Relaxed structures from a DFT study of the reaction CHC(C)O* → CCO* + CH* on Rh(211) precovered with 16.9 O per nm²

They can include metastable forms and reference structures, such as a clean host or a free molecule. Learned potentials proposed many of the starting structures, and made any amorphous part.

A slab (O18Rh72), relaxed in rev-vdW-DF2 with the first 36 atoms held:
90
Lattice="10.4379 0 0 -2.0876 10.227 0 0 0 25" pbc="T T F"
Rh 9.394 0.852 6
Rh 7.307 2.557 6
Rh 5.219 4.261 6
Rh 3.131 5.966 6
Rh 1.044 7.67 6
Rh -1.044 9.375 6
Rh 3.479 0 6.778
Rh 1.392 1.704 6.778
Rh -0.696 3.409 6.778
Rh 7.654 5.114 6.778
Rh 5.567 6.818 6.778
Rh 3.479 8.523 6.778
Rh 5.915 0.852 7.556
Rh 3.827 2.557 7.556
Rh 1.74 4.261 7.556
Rh -0.348 5.966 7.556
Rh 8.002 7.67 7.556
Rh 5.915 9.375 7.556
Rh 0 0 8.334
Rh 8.35 1.704 8.334
Rh 6.263 3.409 8.334
Rh 4.175 5.114 8.334
Rh 2.088 6.818 8.334
Rh 0 8.523 8.334
Rh 2.436 0.852 9.112
Rh 0.348 2.557 9.112
Rh 8.698 4.261 9.112
Rh 6.611 5.966 9.112
Rh 4.523 7.67 9.112
Rh 2.436 9.375 9.112
Rh 6.959 0 9.89
Rh 4.871 1.704 9.89
Rh 2.783 3.409 9.89
Rh 0.696 5.114 9.89
Rh -1.392 6.818 9.89
Rh 6.959 8.523 9.89
Rh 7.304 2.564 10.642
Rh -1.015 9.378 10.627
Rh 9.398 0.833 10.674
Rh 5.225 4.286 10.675
Rh 3.143 5.949 10.679
Rh 1.07 7.677 10.684
Rh 1.396 1.682 11.425
Rh 9.71 3.407 11.446
Rh 7.653 5.123 11.401
Rh 3.471 0.01 11.483
Rh 5.557 6.821 11.483
Rh 3.478 8.534 11.469
Rh -0.375 5.985 12.135
Rh 8.015 7.665 12.078
Rh 5.94 0.91 12.176
Rh 3.828 2.616 12.158
Rh 1.683 4.282 12.187
Rh 5.897 9.374 12.168
Rh 8.404 1.58 13.022
Rh 6.348 3.469 12.988
Rh 2.165 6.771 12.953
Rh -0.054 8.507 12.984
Rh 8.301 10.189 13.033
Rh 4.159 5.136 13.143
Rh 0.279 2.447 13.709
Rh 4.523 7.779 13.879
Rh 8.971 4.4 13.951
O 7.663 7.463 13.979
O 3.272 2.559 14.093
O 0.692 4.39 14.076
Rh 2.465 9.614 14.115
O 5.83 0.94 14.182
Rh 2.25 0.838 14.345
O 7.739 2.891 14.313
O 1.388 8.014 14.346
Rh 6.596 5.837 14.366
O 5.408 4.234 14.589
O -0.984 9.435 14.571
Rh 6.577 9.153 14.716
O 2.993 5.635 14.849
Rh -1.293 7.401 15.275
Rh 4.799 2.327 15.403
Rh 2.226 3.876 15.439
O 8.329 5.583 15.397
O 5.697 7.293 15.358
O 3.771 8.848 15.434
O 1.14 2.126 15.459
O 3.787 0.525 15.566
Rh 1.203 6.559 15.698
Rh 6.873 0.219 15.811
O 6.283 1.771 16.598
O 3.629 3.262 16.552
O 1.372 5.009 16.721
O -0.087 7.481 16.691
